Relaxed structures from a DFT study of F on C's site in C (Fd-3m)

They can include metastable forms and reference structures, such as a clean host or a free molecule. Learned potentials proposed many of the starting structures, and made any amorphous part.

A periodic cell (C215F, charge -2, net moment 1 μB), relaxed in HSE06:
216
Lattice="0 0 10.6793 0 -10.6793 0 10.6793 0 0" pbc="T T T"
C 4.165 -6.843 0.317
C 2.061 -4.749 0.299
C 0.444 -10.232 0.444
C 4.006 -10.235 0.446
C 7.573 -10.242 0.447
C 9.344 -8.454 0.445
C 2.234 -8.446 0.449
C 0.446 -6.66 0.445
C 7.563 -6.676 0.446
C 9.337 -4.891 0.441
C 0.404 -3.075 0.435
C 7.56 -3.113 0.446
C 2.222 -1.33 0.443
C 5.785 -1.336 0.447
C 9.336 -1.326 0.444
C 5.812 -8.484 0.458
C 5.771 -4.905 0.456
C 3.993 -3.123 0.452
F 2.729 -5.534 1.084
C 6.693 -9.363 1.333
C 10.226 -9.353 1.336
C 3.118 -9.341 1.337
C 4.909 -7.58 1.315
C 8.454 -7.564 1.335
C 6.667 -5.788 1.338
C 10.231 -5.781 1.331
C 8.45 -4.004 1.335
C 1.277 -3.946 1.302
C 3.112 -2.226 1.333
C 6.686 -2.213 1.339
C 10.215 -2.206 1.33
C 1.334 -0.442 1.334
C 4.895 -0.446 1.336
C 8.457 -0.444 1.335
C 1.334 -7.575 1.352
C 4.896 -4.013 1.37
C 2.227 -10.235 2.225
C 5.79 -10.239 2.225
C 9.342 -10.237 2.224
C 0.428 -8.471 2.22
C 4.01 -8.455 2.224
C 7.567 -8.458 2.226
C 5.779 -6.674 2.225
C 9.343 -6.674 2.224
C 0.446 -4.894 2.211
C 7.563 -4.895 2.226
C 2.227 -3.119 2.214
C 5.8 -3.097 2.217
C 9.341 -3.112 2.223
C 0.443 -1.332 2.224
C 4.005 -1.335 2.225
C 7.571 -1.329 2.224
C 2.089 -6.849 2.399
C 4.165 -4.766 2.394
C 1.335 -9.351 3.118
C 4.896 -9.345 3.113
C 8.455 -9.345 3.116
C 3.116 -7.583 3.134
C 6.673 -7.562 3.113
C 10.23 -7.566 3.116
C 1.334 -5.802 3.126
C 4.909 -5.765 3.131
C 8.454 -5.784 3.115
C 3.15 -4.006 3.122
C 6.68 -4.005 3.119
C 10.237 -4.007 3.111
C 1.339 -2.228 3.11
C 4.896 -2.221 3.116
C 8.455 -2.224 3.116
C 3.116 -0.446 3.115
C 6.676 -0.446 3.116
C 10.234 -0.445 3.115
C 0.445 -10.236 4.005
C 4.008 -10.238 4.007
C 7.565 -10.234 4.005
C 2.235 -8.479 4.03
C 5.786 -8.454 4.004
C 9.344 -8.455 4.006
C 0.428 -6.669 4.022
C 4.01 -6.673 4.005
C 7.567 -6.675 4.008
C 2.234 -4.899 3.997
C 5.812 -4.908 4.034
C 9.344 -4.895 4.005
C 0.449 -3.117 4.001
C 3.995 -3.095 4.024
C 7.566 -3.115 4.005
C 2.227 -1.334 4.006
C 5.785 -1.335 4.005
C 9.345 -1.335 4.004
C 3.116 -9.359 4.909
C 6.675 -9.344 4.894
C 10.235 -9.344 4.894
C 1.335 -7.568 4.901
C 4.896 -7.563 4.896
C 8.455 -7.565 4.895
C 3.118 -5.787 4.892
C 6.693 -5.782 4.914
C 10.226 -5.786 4.903
C 1.341 -4.008 4.889
C 4.898 -4.005 4.902
C 8.456 -4.004 4.895
C 3.119 -2.211 4.908
C 6.674 -2.226 4.895
C 10.236 -2.225 4.892
C 1.335 -0.446 4.894
C 4.897 -0.446 4.897
C 8.455 -0.445 4.894
C 2.227 -10.24 5.791
C 5.785 -10.234 5.785
C 9.344 -10.233 5.784
C 0.445 -8.455 5.787
C 4.008 -8.457 5.788
C 7.565 -8.454 5.784
C 2.226 -6.675 5.785
C 5.79 -6.675 5.789
C 9.342 -6.673 5.788
C 0.444 -4.893 5.782
C 4.006 -4.895 5.786
C 7.573 -4.897 5.793
C 2.226 -3.112 5.784
C 5.784 -3.115 5.787
C 9.344 -3.113 5.781
C 0.445 -1.334 5.781
C 4.004 -1.33 5.792
C 7.563 -1.335 5.784
C 1.335 -9.344 6.675
C 4.897 -9.346 6.675
C 8.455 -9.344 6.675
C 3.116 -7.564 6.676
C 6.676 -7.566 6.675
C 10.234 -7.565 6.675
C 1.334 -5.784 6.672
C 4.895 -5.785 6.676
C 8.457 -5.784 6.674
C 3.114 -4.004 6.673
C 6.674 -4.005 6.677
C 10.231 -4.002 6.669
C 1.333 -2.222 6.67
C 4.895 -2.225 6.677
C 8.452 -2.224 6.673
C 3.116 -0.446 6.675
C 6.674 -0.445 6.675
C 10.234 -0.443 6.673
C 0.445 -10.231 7.564
C 4.004 -10.241 7.56
C 7.563 -10.233 7.565
C 2.227 -8.456 7.564
C 5.785 -8.455 7.565
C 9.345 -8.453 7.565
C 0.443 -6.673 7.562
C 4.005 -6.675 7.565
C 7.571 -6.673 7.559
C 2.222 -4.892 7.56
C 5.785 -4.897 7.566
C 9.336 -4.894 7.556
C 0.438 -3.108 7.554
C 4.004 -3.115 7.565
C 7.56 -3.114 7.564
C 2.224 -1.328 7.558
C 5.783 -1.337 7.566
C 9.341 -1.332 7.562
C 3.119 -9.358 8.441
C 6.686 -5.789 8.442
C 10.215 -5.78 8.436
C 1.322 -3.994 8.436
C 3.11 -2.212 8.442
C 10.229 -2.22 8.449
C 6.674 -9.344 8.456
C 10.236 -9.341 8.455
C 1.339 -7.56 8.458
C 4.896 -7.566 8.451
C 8.455 -7.565 8.454
C 3.112 -5.782 8.456
C 4.889 -4.011 8.461
C 8.447 -4.003 8.451
C 6.67 -2.227 8.457
C 1.333 -0.44 8.451
C 4.895 -0.447 8.455
C 8.452 -0.443 8.454
C 2.226 -10.233 9.342
C 5.784 -10.237 9.345
C 9.344 -10.231 9.343
C 0.449 -8.45 9.347
C 3.995 -8.473 9.325
C 7.566 -8.454 9.345
C 2.227 -6.663 9.349
C 5.8 -6.667 9.327
C 9.341 -6.673 9.342
C 0.404 -4.884 9.305
C 7.56 -4.895 9.343
C 2.215 -3.086 9.316
C 5.78 -3.12 9.35
C 9.331 -3.107 9.337
C 0.438 -1.324 9.338
C 4.004 -1.335 9.345
C 7.56 -1.335 9.344
C 3.993 -4.901 9.353
C 4.898 -9.351 10.235
C 1.341 -9.338 10.238
C 8.456 -9.344 10.233
C 3.15 -7.572 10.236
C 6.68 -7.569 10.235
C 10.237 -7.56 10.236
C 1.277 -5.752 10.176
C 4.896 -5.82 10.243
C 8.45 -5.784 10.234
C 3.088 -3.966 10.196
C 6.665 -4.012 10.242
C 10.211 -3.992 10.221
C 1.322 -2.206 10.224
C 4.889 -2.231 10.241
C 8.447 -2.221 10.232
C 3.114 -0.443 10.234
C 6.674 -0.447 10.234
C 10.231 -0.439 10.232

A periodic cell (C215F, charge -1, net moment 2 μB), relaxed in HSE06:
216
Lattice="0 0 10.6793 0 -10.6793 0 10.6793 0 0" pbc="T T T"
C 4.125 -6.836 0.283
C 2.063 -4.775 0.283
C 0.441 -10.238 0.443
C 4.004 -10.235 0.444
C 7.568 -10.239 0.446
C 2.222 -8.457 0.442
C 5.801 -8.471 0.449
C 9.34 -8.458 0.443
C 0.442 -6.678 0.442
C 7.565 -6.675 0.445
C 9.344 -4.895 0.444
C 0.429 -3.099 0.449
C 7.567 -3.113 0.447
C 2.225 -1.335 0.445
C 5.787 -1.333 0.447
C 9.34 -1.332 0.446
C 5.781 -4.897 0.458
C 4.003 -3.118 0.458
C 6.684 -9.353 1.333
C 10.219 -9.36 1.335
C 3.112 -9.343 1.332
C 1.314 -7.585 1.34
C 4.894 -7.573 1.314
C 8.454 -7.565 1.334
C 6.676 -5.782 1.338
C 10.236 -5.788 1.332
C 1.327 -4.006 1.314
C 8.457 -4.004 1.336
C 3.118 -2.223 1.338
C 6.692 -2.208 1.34
C 10.226 -2.216 1.333
C 1.335 -0.446 1.334
C 4.896 -0.442 1.336
C 8.455 -0.445 1.335
C 4.946 -3.954 1.366
F 3.402 -5.498 1.622
C 2.224 -10.235 2.224
C 5.787 -10.232 2.225
C 9.339 -10.24 2.224
C 0.419 -8.481 2.216
C 7.564 -8.454 2.224
C 3.998 -8.449 2.218
C 5.781 -6.662 2.223
C 9.344 -6.675 2.224
C 0.451 -4.901 2.218
C 7.57 -4.891 2.228
C 2.238 -3.118 2.223
C 5.822 -3.078 2.236
C 9.347 -3.113 2.225
C 0.445 -1.335 2.224
C 4.008 -1.329 2.228
C 7.573 -1.326 2.226
C 2.063 -6.836 2.345
C 4.16 -4.74 2.38
C 1.331 -9.351 3.115
C 4.891 -9.339 3.111
C 8.453 -9.344 3.116
C 3.094 -7.573 3.114
C 6.671 -7.56 3.112
C 10.228 -7.569 3.115
C 1.327 -5.805 3.114
C 8.457 -5.784 3.116
C 6.695 -3.992 3.127
C 10.24 -4.008 3.111
C 1.34 -2.228 3.112
C 4.907 -2.204 3.127
C 8.461 -2.221 3.118
C 3.116 -0.442 3.116
C 6.679 -0.439 3.118
C 10.235 -0.446 3.116
C 4.946 -5.753 3.166
C 3.146 -3.954 3.166
C 0.445 -10.237 4.005
C 4.005 -10.232 4.007
C 7.566 -10.23 4.006
C 2.229 -8.471 4.021
C 5.782 -8.45 4.002
C 9.342 -8.455 4.005
C 0.429 -6.67 4.021
C 4.003 -6.662 4.001
C 7.567 -6.673 4.007
C 2.238 -4.897 4.001
C 5.822 -4.884 4.042
C 9.347 -4.894 4.007
C 0.449 -3.118 4.002
C 4.016 -3.078 4.042
C 7.576 -3.107 4.012
C 2.227 -1.333 4.007
C 5.792 -1.323 4.012
C 9.349 -1.334 4.006
C 3.113 -9.353 4.904
C 6.674 -9.341 4.894
C 10.234 -9.344 4.894
C 1.333 -7.566 4.898
C 4.892 -7.56 4.891
C 8.454 -7.565 4.895
C 3.118 -5.782 4.896
C 6.692 -5.78 4.912
C 10.226 -5.787 4.904
C 1.34 -4.007 4.891
C 4.907 -3.992 4.915
C 8.461 -4.002 4.899
C 3.12 -2.208 4.912
C 6.681 -2.219 4.901
C 10.238 -2.225 4.894
C 1.335 -0.446 4.895
C 4.898 -0.439 4.899
C 8.457 -0.443 4.896
C 2.226 -10.239 5.788
C 5.786 -10.23 5.786
C 9.345 -10.234 5.785
C 0.444 -8.456 5.785
C 4.004 -8.454 5.784
C 7.564 -8.453 5.784
C 2.225 -6.675 5.785
C 5.787 -6.673 5.787
C 9.34 -6.674 5.788
C 0.445 -4.895 5.784
C 4.008 -4.891 5.79
C 7.573 -4.893 5.793
C 2.227 -3.113 5.787
C 5.792 -3.107 5.796
C 9.349 -3.114 5.786
C 0.446 -1.336 5.784
C 4.007 -1.326 5.793
C 7.568 -1.332 5.788
C 1.334 -9.346 6.674
C 4.896 -9.344 6.673
C 8.454 -9.344 6.674
C 3.114 -7.565 6.674
C 6.675 -7.565 6.674
C 10.233 -7.566 6.674
C 1.335 -5.785 6.674
C 4.896 -5.784 6.677
C 8.455 -5.784 6.675
C 3.116 -4.004 6.677
C 6.679 -4.002 6.681
C 10.235 -4.004 6.673
C 1.335 -2.224 6.674
C 4.898 -2.221 6.681
C 8.457 -2.224 6.677
C 3.115 -0.445 6.675
C 6.676 -0.443 6.677
C 10.235 -0.445 6.674
C 0.444 -10.235 7.564
C 4.004 -10.24 7.559
C 7.565 -10.234 7.565
C 2.223 -8.458 7.56
C 5.785 -8.455 7.562
C 9.344 -8.455 7.564
C 0.441 -6.676 7.56
C 4.004 -6.675 7.564
C 7.568 -6.674 7.56
C 2.224 -4.895 7.564
C 5.787 -4.894 7.567
C 9.339 -4.896 7.559
C 0.445 -3.114 7.562
C 4.005 -3.113 7.567
C 7.566 -3.114 7.569
C 2.226 -1.331 7.56
C 5.786 -1.334 7.569
C 9.345 -1.335 7.565
C 3.115 -9.36 8.439
C 4.895 -7.569 8.448
C 6.684 -5.787 8.446
C 10.219 -5.785 8.439
C 1.331 -4.005 8.448
C 3.113 -2.216 8.446
C 6.674 -9.344 8.454
C 10.234 -9.345 8.454
C 1.334 -7.566 8.452
C 8.454 -7.566 8.453
C 3.112 -5.788 8.456
C 4.891 -4.008 8.46
C 8.453 -4.004 8.455
C 6.674 -2.225 8.458
C 10.234 -2.226 8.454
C 1.334 -0.446 8.453
C 4.896 -0.446 8.455
C 8.454 -0.445 8.455
C 2.223 -10.238 9.341
C 5.785 -10.237 9.344
C 9.344 -10.235 9.344
C 0.444 -8.456 9.343
C 3.996 -8.481 9.318
C 7.565 -8.456 9.343
C 2.222 -6.678 9.341
C 5.801 -6.67 9.328
C 9.34 -6.676 9.341
C 0.419 -4.904 9.318
C 7.564 -4.895 9.345
C 2.229 -3.099 9.328
C 5.782 -3.118 9.349
C 9.342 -3.114 9.344
C 0.444 -1.335 9.343
C 4.004 -1.335 9.345
C 7.564 -1.336 9.346
C 3.998 -4.901 9.35
C 4.895 -9.351 10.23
C 1.334 -9.347 10.233
C 8.454 -9.346 10.233
C 3.12 -7.585 10.214
C 6.678 -7.566 10.233
C 10.232 -7.566 10.233
C 1.314 -5.779 10.214
C 4.894 -5.805 10.226
C 8.454 -5.785 10.234
C 3.094 -4.006 10.226
C 6.671 -4.007 10.239
C 10.228 -4.005 10.23
C 1.333 -2.221 10.233
C 4.892 -2.228 10.239
C 8.454 -2.224 10.234
C 3.114 -0.446 10.234
C 6.675 -0.446 10.234
C 10.233 -0.446 10.233

A periodic cell (C215F, net moment 1 μB), relaxed in HSE06:
216
Lattice="0 0 10.6793 0 -10.6793 0 10.6793 0 0" pbc="T T T"
C 4.179 -6.823 0.275
C 2.077 -4.72 0.275
C 0.443 -10.236 0.446
C 4.006 -10.236 0.444
C 7.569 -10.238 0.445
C 5.806 -8.475 0.446
C 9.343 -8.456 0.446
C 7.567 -6.675 0.444
C 5.79 -4.894 0.444
C 9.343 -4.894 0.444
C 0.424 -3.093 0.446
C 4.005 -3.11 0.444
C 7.568 -3.112 0.444
C 2.225 -1.333 0.444
C 5.788 -1.332 0.444
C 9.34 -1.33 0.445
C 2.228 -8.455 0.455
C 0.444 -6.672 0.455
C 6.685 -9.355 1.334
C 10.221 -9.358 1.338
C 3.113 -9.348 1.337
C 4.911 -7.575 1.321
C 8.453 -7.566 1.336
C 6.676 -5.783 1.333
C 10.231 -5.786 1.337
C 1.325 -3.988 1.321
C 4.915 -3.985 1.336
C 8.455 -4.004 1.335
C 3.117 -2.223 1.333
C 6.687 -2.212 1.335
C 10.224 -2.215 1.334
C 1.334 -0.446 1.336
C 4.896 -0.444 1.335
C 8.454 -0.445 1.335
C 1.294 -7.606 1.357
F 2.867 -6.032 1.591
C 2.222 -10.239 2.228
C 5.786 -10.235 2.225
C 9.338 -10.241 2.226
C 0.416 -8.484 2.234
C 3.995 -8.455 2.222
C 7.564 -8.456 2.225
C 5.784 -6.669 2.219
C 9.34 -6.677 2.228
C 0.444 -4.904 2.222
C 7.567 -4.894 2.225
C 2.23 -3.115 2.219
C 5.81 -3.09 2.222
C 9.344 -3.114 2.225
C 0.443 -1.335 2.225
C 4.006 -1.333 2.225
C 7.57 -1.33 2.225
C 2.092 -6.807 2.356
C 4.174 -4.725 2.366
C 1.325 -9.361 3.125
C 4.892 -9.343 3.113
C 8.45 -9.347 3.117
C 6.672 -7.563 3.113
C 10.218 -7.574 3.125
C 4.908 -5.772 3.122
C 8.453 -5.785 3.116
C 3.128 -3.991 3.122
C 6.683 -4 3.117
C 10.236 -4.007 3.113
C 1.337 -2.228 3.113
C 4.899 -2.216 3.117
C 8.456 -2.224 3.116
C 3.114 -0.446 3.116
C 6.675 -0.444 3.116
C 10.231 -0.449 3.117
C 3.092 -7.606 3.156
C 1.293 -5.808 3.156
C 0.439 -10.243 4.011
C 4.004 -10.236 4.007
C 7.562 -10.235 4.006
C 2.216 -8.484 4.035
C 5.782 -8.453 4.003
C 9.336 -8.46 4.011
C 0.415 -6.684 4.035
C 3.995 -6.672 4.005
C 7.564 -6.675 4.007
C 2.228 -4.905 4.005
C 5.804 -4.895 4.024
C 9.343 -4.896 4.007
C 0.447 -3.117 4.003
C 4.004 -3.095 4.024
C 7.568 -3.113 4.007
C 2.224 -1.336 4.007
C 5.787 -1.331 4.007
C 9.344 -1.337 4.006
C 3.111 -9.358 4.908
C 6.673 -9.344 4.894
C 10.23 -9.349 4.899
C 1.325 -7.574 4.911
C 4.892 -7.563 4.893
C 8.45 -7.567 4.898
C 3.113 -5.786 4.898
C 6.683 -5.784 4.904
C 10.221 -5.788 4.908
C 1.336 -4.007 4.893
C 4.898 -4.002 4.901
C 8.456 -4.004 4.896
C 3.116 -2.216 4.904
C 6.676 -2.224 4.895
C 10.235 -2.227 4.894
C 1.333 -0.449 4.898
C 4.896 -0.444 4.896
C 8.453 -0.446 4.896
C 2.224 -10.241 5.791
C 5.784 -10.234 5.784
C 9.342 -10.237 5.787
C 0.439 -8.46 5.794
C 4.004 -8.456 5.786
C 7.562 -8.456 5.785
C 2.222 -6.677 5.789
C 5.785 -6.674 5.785
C 9.338 -6.676 5.791
C 0.443 -4.896 5.786
C 4.005 -4.894 5.786
C 7.569 -4.895 5.788
C 2.225 -3.114 5.785
C 5.787 -3.113 5.787
C 9.345 -3.115 5.784
C 0.444 -1.337 5.785
C 4.005 -1.331 5.788
C 7.565 -1.335 5.785
C 1.333 -9.347 6.679
C 4.896 -9.346 6.673
C 8.453 -9.345 6.676
C 3.114 -7.566 6.676
C 6.675 -7.566 6.673
C 10.232 -7.567 6.679
C 1.334 -5.785 6.676
C 4.896 -5.784 6.674
C 8.454 -5.785 6.675
C 3.115 -4.004 6.674
C 6.676 -4.003 6.675
C 10.233 -4.004 6.673
C 1.334 -2.224 6.673
C 4.896 -2.223 6.675
C 8.455 -2.225 6.674
C 3.115 -0.445 6.675
C 6.675 -0.445 6.674
C 10.233 -0.446 6.676
C 0.444 -10.235 7.567
C 4.005 -10.238 7.56
C 7.565 -10.235 7.565
C 2.225 -8.456 7.566
C 5.787 -8.456 7.561
C 9.344 -8.455 7.567
C 0.443 -6.675 7.566
C 4.006 -6.675 7.563
C 7.57 -6.674 7.559
C 2.225 -4.893 7.563
C 5.787 -4.894 7.562
C 9.34 -4.895 7.56
C 0.443 -3.113 7.561
C 4.006 -3.112 7.562
C 7.565 -3.114 7.564
C 2.225 -1.33 7.559
C 5.786 -1.335 7.564
C 9.344 -1.335 7.565
C 3.116 -9.354 8.445
C 4.899 -7.567 8.446
C 6.687 -5.785 8.442
C 10.225 -5.783 8.445
C 1.332 -4 8.446
C 3.115 -2.212 8.442
C 6.676 -9.345 8.453
C 10.235 -9.344 8.457
C 1.337 -7.562 8.458
C 8.456 -7.566 8.454
C 3.117 -5.783 8.454
C 4.895 -4.004 8.454
C 8.454 -4.003 8.452
C 6.675 -2.224 8.454
C 10.234 -2.224 8.453
C 1.334 -0.443 8.454
C 4.896 -0.445 8.452
C 8.455 -0.445 8.454
C 2.225 -10.235 9.344
C 5.787 -10.237 9.342
C 9.345 -10.234 9.345
C 0.447 -8.452 9.347
C 4.004 -8.475 9.325
C 7.569 -8.456 9.343
C 2.232 -6.668 9.347
C 5.81 -6.672 9.32
C 9.344 -6.674 9.344
C 0.425 -4.895 9.325
C 4.004 -4.895 9.342
C 7.568 -4.894 9.341
C 2.227 -3.089 9.32
C 5.785 -3.114 9.344
C 9.342 -3.112 9.342
C 0.443 -1.331 9.343
C 4.006 -1.332 9.341
C 7.565 -1.335 9.343
C 4.898 -9.352 10.231
C 1.337 -9.342 10.237
C 8.456 -9.346 10.234
C 3.129 -7.573 10.221
C 6.684 -7.567 10.23
C 10.236 -7.563 10.237
C 1.326 -5.77 10.221
C 4.916 -5.787 10.215
C 8.455 -5.784 10.233
C 3.112 -3.984 10.215
C 6.677 -4.004 10.233
C 10.227 -4.001 10.231
C 1.332 -2.215 10.23
C 4.896 -2.223 10.233
C 8.454 -2.223 10.233
C 3.115 -0.444 10.233
C 6.677 -0.445 10.233
C 10.233 -0.443 10.234

A periodic cell (C215F, charge +1), relaxed in HSE06:
216
Lattice="0 0 10.6793 0 -10.6793 0 10.6793 0 0" pbc="T T T"
C 4.17 -6.824 0.272
C 2.076 -4.73 0.272
C 0.445 -10.233 0.446
C 4.006 -10.236 0.444
C 7.569 -10.239 0.445
C 5.806 -8.475 0.441
C 9.346 -8.455 0.446
C 7.568 -6.676 0.443
C 5.788 -4.904 0.444
C 9.343 -4.893 0.444
C 0.424 -3.093 0.441
C 3.996 -3.112 0.444
C 7.565 -3.115 0.444
C 2.223 -1.331 0.443
C 5.785 -1.335 0.444
C 9.34 -1.33 0.445
C 2.233 -8.452 0.451
C 0.447 -6.667 0.451
C 6.684 -9.353 1.334
C 10.229 -9.35 1.337
C 3.115 -9.347 1.336
C 1.319 -7.58 1.347
C 4.907 -7.574 1.322
C 8.455 -7.566 1.335
C 6.678 -5.785 1.334
C 10.232 -5.785 1.336
C 1.325 -3.993 1.322
C 4.89 -4.009 1.329
C 8.455 -4.004 1.335
C 3.115 -2.222 1.334
C 6.678 -2.221 1.332
C 10.225 -2.216 1.334
C 1.334 -0.444 1.335
C 4.896 -0.445 1.335
C 8.454 -0.446 1.334
F 2.962 -5.937 1.634
C 2.223 -10.237 2.227
C 5.786 -10.235 2.224
C 9.341 -10.238 2.226
C 0.43 -8.47 2.234
C 3.998 -8.456 2.222
C 7.565 -8.456 2.224
C 5.787 -6.671 2.217
C 9.342 -6.676 2.227
C 0.444 -4.901 2.222
C 7.567 -4.894 2.225
C 2.229 -3.112 2.217
C 5.801 -3.098 2.24
C 9.344 -3.113 2.224
C 0.443 -1.334 2.224
C 4.005 -1.332 2.225
C 7.566 -1.333 2.227
C 2.114 -6.785 2.362
C 4.166 -4.733 2.391
C 1.33 -9.355 3.123
C 4.894 -9.343 3.114
C 8.452 -9.346 3.117
C 6.673 -7.564 3.114
C 10.223 -7.57 3.123
C 4.907 -5.782 3.128
C 8.454 -5.785 3.116
C 3.118 -3.992 3.128
C 6.685 -4.001 3.121
C 10.236 -4.005 3.114
C 1.336 -2.226 3.114
C 4.898 -2.215 3.121
C 8.456 -2.224 3.116
C 3.115 -0.445 3.116
C 6.676 -0.443 3.116
C 10.233 -0.447 3.117
C 3.1 -7.6 3.154
C 1.3 -5.799 3.154
C 0.441 -10.24 4.009
C 4.004 -10.235 4.006
C 7.564 -10.234 4.006
C 2.218 -8.48 4.033
C 5.783 -8.454 4.003
C 9.339 -8.459 4.009
C 0.419 -6.682 4.033
C 3.997 -6.674 4.015
C 7.565 -6.675 4.005
C 2.226 -4.903 4.015
C 5.808 -4.884 4.028
C 9.343 -4.895 4.006
C 0.446 -3.116 4.003
C 4.016 -3.092 4.028
C 7.57 -3.111 4.009
C 2.224 -1.335 4.005
C 5.789 -1.329 4.009
C 9.345 -1.335 4.006
C 3.113 -9.356 4.907
C 6.674 -9.344 4.894
C 10.232 -9.347 4.898
C 1.327 -7.572 4.91
C 4.895 -7.565 4.896
C 8.452 -7.567 4.897
C 3.114 -5.786 4.904
C 6.682 -5.787 4.903
C 10.223 -5.786 4.907
C 1.334 -4.004 4.896
C 4.9 -3.999 4.907
C 8.456 -4.004 4.896
C 3.113 -2.217 4.903
C 6.677 -2.223 4.897
C 10.234 -2.225 4.894
C 1.333 -0.448 4.897
C 4.896 -0.443 4.896
C 8.454 -0.445 4.896
C 2.224 -10.24 5.79
C 5.786 -10.234 5.784
C 9.343 -10.236 5.786
C 0.44 -8.459 5.792
C 4.004 -8.457 5.787
C 7.564 -8.456 5.785
C 2.222 -6.678 5.791
C 5.786 -6.675 5.786
C 9.339 -6.676 5.79
C 0.442 -4.895 5.787
C 4.006 -4.893 5.79
C 7.568 -4.893 5.788
C 2.224 -3.113 5.786
C 5.789 -3.11 5.791
C 9.345 -3.114 5.784
C 0.444 -1.335 5.785
C 4.006 -1.331 5.788
C 7.566 -1.334 5.786
C 1.333 -9.347 6.678
C 4.897 -9.347 6.673
C 8.454 -9.345 6.675
C 3.115 -7.567 6.676
C 6.677 -7.567 6.673
C 10.232 -7.566 6.678
C 1.333 -5.785 6.676
C 4.897 -5.785 6.675
C 8.454 -5.785 6.674
C 3.115 -4.003 6.675
C 6.677 -4.003 6.676
C 10.232 -4.003 6.673
C 1.333 -2.222 6.673
C 4.896 -2.222 6.676
C 8.455 -2.224 6.675
C 3.114 -0.446 6.674
C 6.675 -0.445 6.675
C 10.234 -0.445 6.675
C 0.444 -10.234 7.566
C 4.006 -10.239 7.56
C 7.566 -10.235 7.564
C 2.225 -8.457 7.565
C 5.788 -8.458 7.56
C 9.345 -8.455 7.566
C 0.443 -6.675 7.565
C 4.006 -6.676 7.562
C 7.57 -6.675 7.56
C 2.224 -4.893 7.562
C 5.788 -4.894 7.563
C 9.34 -4.894 7.56
C 0.442 -3.111 7.56
C 4.005 -3.112 7.563
C 7.565 -3.114 7.565
C 2.224 -1.329 7.56
C 5.786 -1.335 7.565
C 9.344 -1.334 7.564
C 3.116 -9.354 8.445
C 4.9 -7.569 8.444
C 6.686 -5.785 8.443
C 10.225 -5.784 8.445
C 1.33 -3.999 8.444
C 3.115 -2.213 8.443
C 6.677 -9.346 8.453
C 10.235 -9.344 8.456
C 1.336 -7.563 8.455
C 8.457 -7.566 8.454
C 3.116 -5.784 8.45
C 4.895 -4.004 8.453
C 8.453 -4.003 8.453
C 6.675 -2.225 8.455
C 10.233 -2.223 8.453
C 1.334 -0.442 8.454
C 4.897 -0.447 8.453
C 8.455 -0.445 8.454
C 2.226 -10.234 9.344
C 5.788 -10.239 9.342
C 9.345 -10.233 9.344
C 0.447 -8.452 9.346
C 4.009 -8.475 9.322
C 7.57 -8.457 9.342
C 2.23 -6.67 9.341
C 5.81 -6.678 9.319
C 9.345 -6.674 9.344
C 0.424 -4.891 9.322
C 4.003 -4.896 9.337
C 7.566 -4.895 9.343
C 2.221 -3.09 9.319
C 5.784 -3.116 9.344
C 9.34 -3.112 9.342
C 0.442 -1.329 9.342
C 4.004 -1.333 9.343
C 7.564 -1.335 9.344
C 4.899 -9.353 10.23
C 1.337 -9.341 10.236
C 8.457 -9.346 10.234
C 3.125 -7.573 10.218
C 6.685 -7.569 10.229
C 10.238 -7.562 10.236
C 1.327 -5.774 10.218
C 4.91 -5.79 10.213
C 8.455 -5.784 10.233
C 3.109 -3.99 10.214
C 6.673 -4.005 10.234
C 10.226 -4 10.23
C 1.331 -2.215 10.229
C 4.894 -2.226 10.234
C 8.452 -2.223 10.233
C 3.115 -0.444 10.233
C 6.676 -0.447 10.233
C 10.233 -0.442 10.234
